Relaxed structures from a DFT study of an adlayer of AlF on Rh(211)

They can include metastable forms and reference structures, such as a clean host or a free molecule. Learned potentials proposed many of the starting structures, and made any amorphous part.

A slab (AlFRh72), relaxed in rev-vdW-DF2 with the first 36 atoms held:
74
Lattice="10.4379 0 0 -2.0876 10.227 0 0 0 25" pbc="T T F"
Rh 9.394 0.852 6
Rh 7.307 2.557 6
Rh 5.219 4.261 6
Rh 3.131 5.966 6
Rh 1.044 7.67 6
Rh -1.044 9.375 6
Rh 3.479 0 6.778
Rh 1.392 1.704 6.778
Rh -0.696 3.409 6.778
Rh 7.654 5.114 6.778
Rh 5.567 6.818 6.778
Rh 3.479 8.523 6.778
Rh 5.915 0.852 7.556
Rh 3.827 2.557 7.556
Rh 1.74 4.261 7.556
Rh -0.348 5.966 7.556
Rh 8.002 7.67 7.556
Rh 5.915 9.375 7.556
Rh 0 0 8.334
Rh 8.35 1.704 8.334
Rh 6.263 3.409 8.334
Rh 4.175 5.114 8.334
Rh 2.088 6.818 8.334
Rh 0 8.523 8.334
Rh 2.436 0.852 9.112
Rh 0.348 2.557 9.112
Rh 8.698 4.261 9.112
Rh 6.611 5.966 9.112
Rh 4.523 7.67 9.112
Rh 2.436 9.375 9.112
Rh 6.959 0 9.89
Rh 4.871 1.704 9.89
Rh 2.783 3.409 9.89
Rh 0.696 5.114 9.89
Rh -1.392 6.818 9.89
Rh 6.959 8.523 9.89
Rh 9.385 0.836 10.644
Rh 5.205 4.25 10.644
Rh 7.295 2.543 10.655
Rh 3.118 5.952 10.657
Rh 1.034 7.658 10.652
Rh -1.055 9.359 10.657
Rh 1.37 1.681 11.395
Rh 9.719 3.384 11.403
Rh 7.634 5.086 11.403
Rh 5.548 6.792 11.395
Rh 3.461 8.498 11.399
Rh 1.371 10.204 11.399
Rh 5.911 0.847 12.182
Rh 3.828 2.557 12.178
Rh 1.736 4.256 12.178
Rh -0.348 5.966 12.172
Rh 7.998 7.665 12.178
Rh 5.915 9.376 12.178
Rh 8.374 1.691 13.049
Rh 6.244 3.43 13.049
Rh 4.169 5.11 13.034
Rh 2.083 6.814 13.04
Rh -0.003 8.517 13.04
Rh 8.348 10.22 13.034
Rh 2.413 0.836 13.694
Rh 0.355 2.548 13.703
Rh 8.698 4.261 13.723
Rh 6.6 5.97 13.703
Rh 4.512 7.645 13.694
Rh 2.424 9.361 13.699
Rh 4.832 1.653 14.422
Rh 2.754 3.362 14.417
Rh 0.666 5.072 14.415
Rh 9.012 6.781 14.415
Rh 6.919 8.484 14.417
Rh 4.828 10.178 14.422
Al 7.207 2.436 15.175
F 7.55 2.857 16.752

A slab (AlFRh72), relaxed in rev-vdW-DF2 with the first 36 atoms held:
74
Lattice="10.4379 0 0 -2.0876 10.227 0 0 0 25" pbc="T T F"
Rh 9.394 0.852 6
Rh 7.307 2.557 6
Rh 5.219 4.261 6
Rh 3.131 5.966 6
Rh 1.044 7.67 6
Rh -1.044 9.375 6
Rh 3.479 0 6.778
Rh 1.392 1.704 6.778
Rh -0.696 3.409 6.778
Rh 7.654 5.114 6.778
Rh 5.567 6.818 6.778
Rh 3.479 8.523 6.778
Rh 5.915 0.852 7.556
Rh 3.827 2.557 7.556
Rh 1.74 4.261 7.556
Rh -0.348 5.966 7.556
Rh 8.002 7.67 7.556
Rh 5.915 9.375 7.556
Rh 0 0 8.334
Rh 8.35 1.704 8.334
Rh 6.263 3.409 8.334
Rh 4.175 5.114 8.334
Rh 2.088 6.818 8.334
Rh 0 8.523 8.334
Rh 2.436 0.852 9.112
Rh 0.348 2.557 9.112
Rh 8.698 4.261 9.112
Rh 6.611 5.966 9.112
Rh 4.523 7.67 9.112
Rh 2.436 9.375 9.112
Rh 6.959 0 9.89
Rh 4.871 1.704 9.89
Rh 2.783 3.409 9.89
Rh 0.696 5.114 9.89
Rh -1.392 6.818 9.89
Rh 6.959 8.523 9.89
Rh 9.391 0.836 10.646
Rh 7.292 2.55 10.646
Rh 5.208 4.246 10.661
Rh 3.124 5.957 10.653
Rh 1.037 7.662 10.653
Rh -1.056 9.361 10.661
Rh 1.366 1.682 11.402
Rh 9.724 3.386 11.411
Rh 7.637 5.084 11.402
Rh 5.55 6.791 11.397
Rh 3.46 8.498 11.396
Rh 1.369 10.205 11.397
Rh 5.906 0.847 12.178
Rh 3.821 2.556 12.177
Rh 1.735 4.266 12.175
Rh -0.343 5.962 12.175
Rh 8.003 7.664 12.177
Rh 5.911 9.365 12.178
Rh 8.326 1.674 12.97
Rh 4.171 5.112 13.041
Rh 0 8.518 13.041
Rh 6.251 3.415 13.051
Rh 2.083 6.812 13.053
Rh -2.08 10.216 13.051
Rh 2.434 0.842 13.699
Rh 0.361 2.538 13.75
Rh 6.601 5.962 13.699
Rh 4.515 7.662 13.698
Rh 2.429 9.365 13.698
Rh 8.678 4.27 13.75
Rh 4.844 1.666 14.419
Rh 2.757 3.367 14.416
Rh 0.669 5.08 14.425
Rh 9.01 6.784 14.416
Rh 6.926 8.488 14.419
Rh 4.849 10.201 14.419
Al 8.76 2.205 15.264
F 8.63 2.043 16.913

A slab (Al4F4Rh72), relaxed in rev-vdW-DF2 with the first 36 atoms held:
80
Lattice="10.4379 0 0 -2.0876 10.227 0 0 0 25" pbc="T T F"
Rh 9.394 0.852 6
Rh 7.307 2.557 6
Rh 5.219 4.261 6
Rh 3.131 5.966 6
Rh 1.044 7.67 6
Rh -1.044 9.375 6
Rh 3.479 0 6.778
Rh 1.392 1.704 6.778
Rh -0.696 3.409 6.778
Rh 7.654 5.114 6.778
Rh 5.567 6.818 6.778
Rh 3.479 8.523 6.778
Rh 5.915 0.852 7.556
Rh 3.827 2.557 7.556
Rh 1.74 4.261 7.556
Rh -0.348 5.966 7.556
Rh 8.002 7.67 7.556
Rh 5.915 9.375 7.556
Rh 0 0 8.334
Rh 8.35 1.704 8.334
Rh 6.263 3.409 8.334
Rh 4.175 5.114 8.334
Rh 2.088 6.818 8.334
Rh 0 8.523 8.334
Rh 2.436 0.852 9.112
Rh 0.348 2.557 9.112
Rh 8.698 4.261 9.112
Rh 6.611 5.966 9.112
Rh 4.523 7.67 9.112
Rh 2.436 9.375 9.112
Rh 6.959 0 9.89
Rh 4.871 1.704 9.89
Rh 2.783 3.409 9.89
Rh 0.696 5.114 9.89
Rh -1.392 6.818 9.89
Rh 6.959 8.523 9.89
Rh 9.385 0.835 10.629
Rh 7.294 2.55 10.635
Rh 5.202 4.253 10.634
Rh 3.124 5.954 10.641
Rh 1.038 7.658 10.637
Rh -1.051 9.355 10.643
Rh 1.368 1.676 11.416
Rh 9.723 3.381 11.424
Rh 7.64 5.086 11.415
Rh 5.547 6.793 11.414
Rh 3.455 8.501 11.418
Rh 1.369 10.203 11.42
Rh 5.914 0.857 12.179
Rh 3.829 2.561 12.177
Rh 1.742 4.266 12.172
Rh -0.347 5.963 12.173
Rh 8.004 7.667 12.184
Rh 5.914 9.371 12.181
Rh 8.356 1.703 13.017
Rh 6.227 3.435 13.011
Rh 4.162 5.111 13.03
Rh 2.089 6.798 13.037
Rh -2.085 10.225 13.04
Rh 0.015 8.511 13.057
Rh 2.428 0.856 13.747
Rh 6.598 5.959 13.72
Rh 4.508 7.641 13.719
Rh 0.353 2.549 13.756
Rh 8.669 4.25 13.773
Rh 2.432 9.365 13.757
Rh 4.847 1.669 14.45
Rh 2.756 3.378 14.423
Rh 0.643 5.084 14.42
Rh 9.021 6.777 14.441
Rh 6.933 8.486 14.444
Rh 4.849 10.174 14.437
Al 7.146 2.496 15.116
Al 9.29 0.79 15.239
Al -1.098 9.264 15.238
Al 1.241 7.519 15.359
F 0.167 0.245 16.403
F 8.428 2 16.381
F 0.194 8.738 16.374
F 2.226 7.051 16.634

A slab (Al4F4Rh72), relaxed in rev-vdW-DF2 with the first 36 atoms held:
80
Lattice="10.4379 0 0 -2.0876 10.227 0 0 0 25" pbc="T T F"
Rh 9.394 0.852 6
Rh 7.307 2.557 6
Rh 5.219 4.261 6
Rh 3.131 5.966 6
Rh 1.044 7.67 6
Rh -1.044 9.375 6
Rh 3.479 0 6.778
Rh 1.392 1.704 6.778
Rh -0.696 3.409 6.778
Rh 7.654 5.114 6.778
Rh 5.567 6.818 6.778
Rh 3.479 8.523 6.778
Rh 5.915 0.852 7.556
Rh 3.827 2.557 7.556
Rh 1.74 4.261 7.556
Rh -0.348 5.966 7.556
Rh 8.002 7.67 7.556
Rh 5.915 9.375 7.556
Rh 0 0 8.334
Rh 8.35 1.704 8.334
Rh 6.263 3.409 8.334
Rh 4.175 5.114 8.334
Rh 2.088 6.818 8.334
Rh 0 8.523 8.334
Rh 2.436 0.852 9.112
Rh 0.348 2.557 9.112
Rh 8.698 4.261 9.112
Rh 6.611 5.966 9.112
Rh 4.523 7.67 9.112
Rh 2.436 9.375 9.112
Rh 6.959 0 9.89
Rh 4.871 1.704 9.89
Rh 2.783 3.409 9.89
Rh 0.696 5.114 9.89
Rh -1.392 6.818 9.89
Rh 6.959 8.523 9.89
Rh 9.383 0.837 10.641
Rh 7.296 2.545 10.639
Rh 5.197 4.253 10.633
Rh 3.122 5.955 10.642
Rh 1.037 7.658 10.648
Rh -1.049 9.354 10.625
Rh 1.366 1.681 11.405
Rh 9.722 3.382 11.425
Rh 7.638 5.084 11.41
Rh 5.55 6.794 11.41
Rh 3.461 8.504 11.411
Rh 1.371 10.204 11.416
Rh 5.921 0.854 12.189
Rh 3.817 2.557 12.181
Rh 1.738 4.267 12.179
Rh -0.346 5.958 12.183
Rh 8.008 7.665 12.181
Rh 5.911 9.376 12.196
Rh 8.359 1.717 13.047
Rh 6.227 3.429 12.995
Rh 4.163 5.111 13.03
Rh 2.11 6.81 13.047
Rh -0.008 8.534 13.043
Rh -2.062 10.199 12.99
Rh 2.413 0.851 13.716
Rh 6.584 5.936 13.709
Rh 4.52 7.662 13.72
Rh 2.438 9.368 13.737
Rh 0.354 2.537 13.789
Rh 8.684 4.267 13.793
Rh 4.807 1.658 14.432
Rh 2.764 3.372 14.432
Rh 0.677 5.097 14.442
Rh 9.009 6.787 14.437
Rh 6.927 8.445 14.431
Rh 4.866 10.218 14.496
Al 9.403 0.557 15.121
Al 7.024 2.507 15.121
Al 0.95 7.563 15.194
Al 9.725 3.365 16.062
F 9.845 1.528 16.563
F 7.899 3.135 16.56
F 1.287 8.063 16.746
F -0.042 4.146 17.368

A slab (Al4F4Rh72), relaxed in rev-vdW-DF2 with the first 36 atoms held:
80
Lattice="10.4379 0 0 -2.0876 10.227 0 0 0 25" pbc="T T F"
Rh 9.394 0.852 6
Rh 7.307 2.557 6
Rh 5.219 4.261 6
Rh 3.131 5.966 6
Rh 1.044 7.67 6
Rh -1.044 9.375 6
Rh 3.479 0 6.778
Rh 1.392 1.704 6.778
Rh -0.696 3.409 6.778
Rh 7.654 5.114 6.778
Rh 5.567 6.818 6.778
Rh 3.479 8.523 6.778
Rh 5.915 0.852 7.556
Rh 3.827 2.557 7.556
Rh 1.74 4.261 7.556
Rh -0.348 5.966 7.556
Rh 8.002 7.67 7.556
Rh 5.915 9.375 7.556
Rh 0 0 8.334
Rh 8.35 1.704 8.334
Rh 6.263 3.409 8.334
Rh 4.175 5.114 8.334
Rh 2.088 6.818 8.334
Rh 0 8.523 8.334
Rh 2.436 0.852 9.112
Rh 0.348 2.557 9.112
Rh 8.698 4.261 9.112
Rh 6.611 5.966 9.112
Rh 4.523 7.67 9.112
Rh 2.436 9.375 9.112
Rh 6.959 0 9.89
Rh 4.871 1.704 9.89
Rh 2.783 3.409 9.89
Rh 0.696 5.114 9.89
Rh -1.392 6.818 9.89
Rh 6.959 8.523 9.89
Rh 9.385 0.834 10.642
Rh 7.303 2.539 10.632
Rh 5.203 4.248 10.639
Rh 3.117 5.955 10.629
Rh 1.033 7.66 10.645
Rh -1.053 9.363 10.636
Rh 1.368 1.68 11.413
Rh 9.719 3.383 11.418
Rh 7.632 5.087 11.423
Rh 5.551 6.788 11.411
Rh 3.459 8.496 11.413
Rh 1.369 10.203 11.418
Rh 5.92 0.853 12.173
Rh 3.819 2.553 12.188
Rh 1.741 4.267 12.178
Rh -0.349 5.968 12.178
Rh 8.007 7.674 12.175
Rh 5.912 9.366 12.18
Rh 6.273 3.402 13.015
Rh 4.141 5.135 13.009
Rh 2.094 6.809 13.042
Rh -0.02 8.536 13.046
Rh 8.352 10.208 13.035
Rh 8.36 1.695 13.056
Rh 2.423 0.853 13.732
Rh 0.342 2.53 13.744
Rh 4.519 7.661 13.721
Rh 2.429 9.358 13.733
Rh 8.703 4.262 13.754
Rh 6.572 5.954 13.768
Rh 4.85 1.651 14.434
Rh 0.662 5.071 14.43
Rh 9.007 6.772 14.428
Rh 6.913 8.493 14.425
Rh 4.854 10.189 14.441
Rh 2.759 3.379 14.453
Al 5.068 4.193 15.118
Al 7.221 2.483 15.238
Al 0.935 7.556 15.193
Al 9.534 0.73 15.353
F 8.501 1.961 16.38
F 6.347 3.704 16.369
F 0.098 0.257 16.609
F 1.373 7.931 16.754

A slab (Al4F4Rh72), relaxed in rev-vdW-DF2 with the first 36 atoms held:
80
Lattice="10.4379 0 0 -2.0876 10.227 0 0 0 25" pbc="T T F"
Rh 9.394 0.852 6
Rh 7.307 2.557 6
Rh 5.219 4.261 6
Rh 3.131 5.966 6
Rh 1.044 7.67 6
Rh -1.044 9.375 6
Rh 3.479 0 6.778
Rh 1.392 1.704 6.778
Rh -0.696 3.409 6.778
Rh 7.654 5.114 6.778
Rh 5.567 6.818 6.778
Rh 3.479 8.523 6.778
Rh 5.915 0.852 7.556
Rh 3.827 2.557 7.556
Rh 1.74 4.261 7.556
Rh -0.348 5.966 7.556
Rh 8.002 7.67 7.556
Rh 5.915 9.375 7.556
Rh 0 0 8.334
Rh 8.35 1.704 8.334
Rh 6.263 3.409 8.334
Rh 4.175 5.114 8.334
Rh 2.088 6.818 8.334
Rh 0 8.523 8.334
Rh 2.436 0.852 9.112
Rh 0.348 2.557 9.112
Rh 8.698 4.261 9.112
Rh 6.611 5.966 9.112
Rh 4.523 7.67 9.112
Rh 2.436 9.375 9.112
Rh 6.959 0 9.89
Rh 4.871 1.704 9.89
Rh 2.783 3.409 9.89
Rh 0.696 5.114 9.89
Rh -1.392 6.818 9.89
Rh 6.959 8.523 9.89
Rh 9.382 0.845 10.634
Rh 7.29 2.548 10.634
Rh 5.212 4.25 10.641
Rh 3.126 5.954 10.637
Rh 1.037 7.651 10.643
Rh -1.053 9.357 10.628
Rh 1.373 1.677 11.424
Rh 9.727 3.381 11.415
Rh 7.634 5.089 11.414
Rh 5.542 6.797 11.418
Rh 3.456 8.499 11.42
Rh 1.368 10.199 11.417
Rh 5.916 0.857 12.178
Rh 3.83 2.562 12.173
Rh 1.74 4.259 12.173
Rh -0.347 5.963 12.183
Rh 8.001 7.666 12.18
Rh 5.914 9.38 12.179
Rh 8.315 1.731 13.012
Rh 6.249 3.407 13.032
Rh 4.177 5.094 13.037
Rh 0.003 8.52 13.04
Rh -2.082 10.225 13.016
Rh 2.103 6.807 13.057
Rh 8.685 4.254 13.72
Rh 6.595 5.936 13.719
Rh 2.429 9.379 13.748
Rh 2.442 0.845 13.758
Rh 0.318 2.545 13.774
Rh 4.519 7.662 13.757
Rh 4.844 1.675 14.425
Rh 2.728 3.379 14.419
Rh 0.67 5.072 14.441
Rh 9.02 6.782 14.443
Rh 6.937 8.469 14.436
Rh 4.847 10.192 14.45
Al 9.236 0.79 15.116
Al 0.992 7.555 15.239
Al -1.146 9.316 15.238
Al 3.326 5.814 15.359
F 0.078 0.297 16.382
F 2.284 7.036 16.378
F 0.169 8.767 16.4
F 4.318 5.348 16.628

A slab (Al6F6Rh72), relaxed in rev-vdW-DF2 with the first 36 atoms held:
84
Lattice="10.4379 0 0 -2.0876 10.227 0 0 0 25" pbc="T T F"
Rh 9.394 0.852 6
Rh 7.307 2.557 6
Rh 5.219 4.261 6
Rh 3.131 5.966 6
Rh 1.044 7.67 6
Rh -1.044 9.375 6
Rh 3.479 0 6.778
Rh 1.392 1.704 6.778
Rh -0.696 3.409 6.778
Rh 7.654 5.114 6.778
Rh 5.567 6.818 6.778
Rh 3.479 8.523 6.778
Rh 5.915 0.852 7.556
Rh 3.827 2.557 7.556
Rh 1.74 4.261 7.556
Rh -0.348 5.966 7.556
Rh 8.002 7.67 7.556
Rh 5.915 9.375 7.556
Rh 0 0 8.334
Rh 8.35 1.704 8.334
Rh 6.263 3.409 8.334
Rh 4.175 5.114 8.334
Rh 2.088 6.818 8.334
Rh 0 8.523 8.334
Rh 2.436 0.852 9.112
Rh 0.348 2.557 9.112
Rh 8.698 4.261 9.112
Rh 6.611 5.966 9.112
Rh 4.523 7.67 9.112
Rh 2.436 9.375 9.112
Rh 6.959 0 9.89
Rh 4.871 1.704 9.89
Rh 2.783 3.409 9.89
Rh 0.696 5.114 9.89
Rh -1.392 6.818 9.89
Rh 6.959 8.523 9.89
Rh 9.385 0.841 10.631
Rh 7.297 2.545 10.631
Rh 5.21 4.25 10.631
Rh 3.122 5.954 10.631
Rh 1.034 7.659 10.631
Rh -1.053 9.363 10.631
Rh 1.371 1.679 11.429
Rh 9.721 3.384 11.429
Rh 7.634 5.088 11.429
Rh 5.546 6.793 11.429
Rh 3.459 8.497 11.429
Rh 1.371 10.202 11.429
Rh 5.919 0.858 12.175
Rh 3.832 2.562 12.175
Rh 1.744 4.267 12.175
Rh -0.343 5.971 12.175
Rh 8.007 7.676 12.175
Rh 5.92 9.38 12.175
Rh 8.349 1.703 13.04
Rh 6.262 3.408 13.04
Rh 4.175 5.112 13.04
Rh 2.087 6.817 13.04
Rh -0.001 8.522 13.04
Rh -2.088 10.226 13.04
Rh 2.425 0.839 13.768
Rh 0.337 2.544 13.768
Rh 8.688 4.248 13.768
Rh 6.6 5.952 13.768
Rh 4.512 7.657 13.768
Rh 2.425 9.361 13.768
Rh 4.839 1.664 14.443
Rh 2.75 3.369 14.443
Rh 0.663 5.073 14.443
Rh 9.014 6.778 14.443
Rh 6.926 8.482 14.443
Rh 4.839 10.187 14.443
Al 9.304 0.742 15.242
Al 7.217 2.447 15.241
Al 5.129 4.151 15.241
Al 3.042 5.856 15.241
Al 0.954 7.56 15.241
Al -1.133 9.264 15.242
F 0.185 0.227 16.425
F 8.535 1.931 16.425
F 6.448 3.636 16.425
F 4.361 5.34 16.425
F 2.273 7.045 16.425
F 0.186 8.749 16.425

A slab (Al6F6Rh72), relaxed in rev-vdW-DF2 with the first 36 atoms held:
84
Lattice="10.4379 0 0 -2.0876 10.227 0 0 0 25" pbc="T T F"
Rh 9.394 0.852 6
Rh 7.307 2.557 6
Rh 5.219 4.261 6
Rh 3.131 5.966 6
Rh 1.044 7.67 6
Rh -1.044 9.375 6
Rh 3.479 0 6.778
Rh 1.392 1.704 6.778
Rh -0.696 3.409 6.778
Rh 7.654 5.114 6.778
Rh 5.567 6.818 6.778
Rh 3.479 8.523 6.778
Rh 5.915 0.852 7.556
Rh 3.827 2.557 7.556
Rh 1.74 4.261 7.556
Rh -0.348 5.966 7.556
Rh 8.002 7.67 7.556
Rh 5.915 9.375 7.556
Rh 0 0 8.334
Rh 8.35 1.704 8.334
Rh 6.263 3.409 8.334
Rh 4.175 5.114 8.334
Rh 2.088 6.818 8.334
Rh 0 8.523 8.334
Rh 2.436 0.852 9.112
Rh 0.348 2.557 9.112
Rh 8.698 4.261 9.112
Rh 6.611 5.966 9.112
Rh 4.523 7.67 9.112
Rh 2.436 9.375 9.112
Rh 6.959 0 9.89
Rh 4.871 1.704 9.89
Rh 2.783 3.409 9.89
Rh 0.696 5.114 9.89
Rh -1.392 6.818 9.89
Rh 6.959 8.523 9.89
Rh 9.384 0.845 10.633
Rh 7.293 2.549 10.629
Rh 5.215 4.253 10.633
Rh 3.127 5.954 10.637
Rh 1.031 7.655 10.639
Rh -1.047 9.367 10.627
Rh 1.381 1.681 11.447
Rh 9.73 3.375 11.434
Rh 7.638 5.094 11.417
Rh 5.546 6.803 11.419
Rh 3.446 8.499 11.433
Rh 1.368 10.206 11.439
Rh 5.91 0.857 12.173
Rh 3.824 2.55 12.187
Rh 1.744 4.258 12.173
Rh -0.348 5.957 12.187
Rh 8.006 7.675 12.169
Rh 5.911 9.381 12.178
Rh 8.313 1.723 13.001
Rh 6.26 3.405 13.017
Rh 4.194 5.107 13.033
Rh 2.091 6.804 13.046
Rh -0.005 8.514 13.036
Rh 8.344 10.225 13.01
Rh 8.679 4.253 13.738
Rh 6.603 5.944 13.748
Rh 0.309 2.55 13.797
Rh 4.518 7.671 13.762
Rh 2.426 9.35 13.771
Rh 2.398 0.796 13.864
Rh 0.658 5.08 14.445
Rh 9.01 6.787 14.438
Rh 6.938 8.473 14.428
Rh 4.847 10.19 14.447
Rh 4.885 1.681 14.452
Rh 2.755 3.418 14.457
Al 9.214 0.813 15.129
Al 3.124 5.832 15.254
Al 0.961 7.557 15.254
Al -1.142 9.354 15.257
Al 5.447 4.072 15.375
Al 3.027 1.604 16.092
F 0.002 0.276 16.415
F 4.447 5.329 16.373
F 2.295 7.02 16.41
F 0.114 8.69 16.451
F 6.527 3.679 16.6
F 2.777 1.29 17.699

A slab (Al7F7Rh72), relaxed in rev-vdW-DF2 with the first 36 atoms held:
86
Lattice="10.4379 0 0 -2.0876 10.227 0 0 0 25" pbc="T T F"
Rh 9.394 0.852 6
Rh 7.307 2.557 6
Rh 5.219 4.261 6
Rh 3.131 5.966 6
Rh 1.044 7.67 6
Rh -1.044 9.375 6
Rh 3.479 0 6.778
Rh 1.392 1.704 6.778
Rh -0.696 3.409 6.778
Rh 7.654 5.114 6.778
Rh 5.567 6.818 6.778
Rh 3.479 8.523 6.778
Rh 5.915 0.852 7.556
Rh 3.827 2.557 7.556
Rh 1.74 4.261 7.556
Rh -0.348 5.966 7.556
Rh 8.002 7.67 7.556
Rh 5.915 9.375 7.556
Rh 0 0 8.334
Rh 8.35 1.704 8.334
Rh 6.263 3.409 8.334
Rh 4.175 5.114 8.334
Rh 2.088 6.818 8.334
Rh 0 8.523 8.334
Rh 2.436 0.852 9.112
Rh 0.348 2.557 9.112
Rh 8.698 4.261 9.112
Rh 6.611 5.966 9.112
Rh 4.523 7.67 9.112
Rh 2.436 9.375 9.112
Rh 6.959 0 9.89
Rh 4.871 1.704 9.89
Rh 2.783 3.409 9.89
Rh 0.696 5.114 9.89
Rh -1.392 6.818 9.89
Rh 6.959 8.523 9.89
Rh 9.388 0.845 10.631
Rh 7.299 2.545 10.631
Rh 5.21 4.25 10.629
Rh 3.125 5.957 10.631
Rh 1.035 7.66 10.629
Rh -1.054 9.365 10.631
Rh 1.37 1.688 11.446
Rh 9.73 3.384 11.446
Rh 7.637 5.079 11.439
Rh 5.551 6.796 11.424
Rh 3.46 8.503 11.424
Rh 1.361 10.203 11.439
Rh 5.914 0.858 12.173
Rh 3.824 2.56 12.172
Rh 1.739 4.26 12.188
Rh -0.344 5.963 12.171
Rh 8.008 7.671 12.173
Rh 5.92 9.381 12.168
Rh 8.341 1.702 13.033
Rh 6.254 3.405 13.04
Rh 4.177 5.12 13.027
Rh 2.094 6.821 13.027
Rh -0.002 8.514 13.04
Rh 8.349 10.217 13.033
Rh 2.429 0.827 13.781
Rh 8.675 4.25 13.78
Rh 6.597 5.955 13.768
Rh 4.513 7.657 13.762
Rh 2.428 9.359 13.768
Rh 0.298 2.496 13.865
Rh 4.845 1.653 14.44
Rh 9.001 6.783 14.44
Rh 6.919 8.485 14.432
Rh 4.842 10.18 14.431
Rh 2.803 3.374 14.47
Rh 0.657 5.126 14.469
Al 7.201 2.437 15.249
Al 3.045 5.86 15.247
Al -1.14 9.247 15.248
Al 9.326 0.769 15.25
Al 5.133 4.163 15.253
Al 0.965 7.567 15.253
Al 0.947 3.293 16.092
F 6.442 3.634 16.43
F 4.389 5.385 16.416
F 2.309 7.081 16.417
F 0.184 8.743 16.43
F 0.146 0.149 16.46
F 8.467 1.877 16.46
F 0.727 3.018 17.712

A slab (Al7F7Rh72), relaxed in rev-vdW-DF2 with the first 36 atoms held:
86
Lattice="10.4379 0 0 -2.0876 10.227 0 0 0 25" pbc="T T F"
Rh 9.394 0.852 6
Rh 7.307 2.557 6
Rh 5.219 4.261 6
Rh 3.131 5.966 6
Rh 1.044 7.67 6
Rh -1.044 9.375 6
Rh 3.479 0 6.778
Rh 1.392 1.704 6.778
Rh -0.696 3.409 6.778
Rh 7.654 5.114 6.778
Rh 5.567 6.818 6.778
Rh 3.479 8.523 6.778
Rh 5.915 0.852 7.556
Rh 3.827 2.557 7.556
Rh 1.74 4.261 7.556
Rh -0.348 5.966 7.556
Rh 8.002 7.67 7.556
Rh 5.915 9.375 7.556
Rh 0 0 8.334
Rh 8.35 1.704 8.334
Rh 6.263 3.409 8.334
Rh 4.175 5.114 8.334
Rh 2.088 6.818 8.334
Rh 0 8.523 8.334
Rh 2.436 0.852 9.112
Rh 0.348 2.557 9.112
Rh 8.698 4.261 9.112
Rh 6.611 5.966 9.112
Rh 4.523 7.67 9.112
Rh 2.436 9.375 9.112
Rh 6.959 0 9.89
Rh 4.871 1.704 9.89
Rh 2.783 3.409 9.89
Rh 0.696 5.114 9.89
Rh -1.392 6.818 9.89
Rh 6.959 8.523 9.89
Rh 9.388 0.847 10.632
Rh 7.302 2.55 10.632
Rh 5.212 4.249 10.632
Rh 3.128 5.959 10.625
Rh 1.038 7.665 10.625
Rh -1.055 9.365 10.632
Rh 1.363 1.685 11.444
Rh 7.641 5.082 11.444
Rh 5.55 6.786 11.434
Rh 3.468 8.508 11.415
Rh 1.364 10.204 11.434
Rh 9.724 3.387 11.468
Rh 5.915 0.858 12.168
Rh 3.82 2.564 12.178
Rh 1.742 4.257 12.162
Rh -0.353 5.967 12.163
Rh 8.011 7.664 12.179
Rh 5.92 9.376 12.168
Rh 8.338 1.69 13.021
Rh 6.256 3.403 13.032
Rh 4.168 5.108 13.04
Rh 2.105 6.839 12.997
Rh -0.004 8.515 13.04
Rh 8.346 10.22 13.031
Rh 2.416 0.834 13.778
Rh 6.596 5.943 13.778
Rh 4.508 7.654 13.762
Rh 2.422 9.357 13.762
Rh 0.307 2.501 13.917
Rh 8.651 4.21 13.915
Rh 4.833 1.651 14.429
Rh 0.72 5.142 14.398
Rh 6.915 8.475 14.429
Rh 4.832 10.179 14.427
Rh 2.751 3.356 14.45
Rh 9.001 6.776 14.451
Al 9.308 0.722 15.244
Al 7.195 2.446 15.244
Al 5.109 4.139 15.249
Al 3.049 5.872 15.245
Al 0.968 7.571 15.245
Al -1.141 9.244 15.248
Al -0.388 3.8 16.008
F 4.35 5.337 16.428
F 2.311 7.091 16.41
F 0.184 8.739 16.427
F 0.143 0.145 16.457
F 8.433 1.806 16.491
F 6.375 3.577 16.459
F -0.417 3.774 17.666
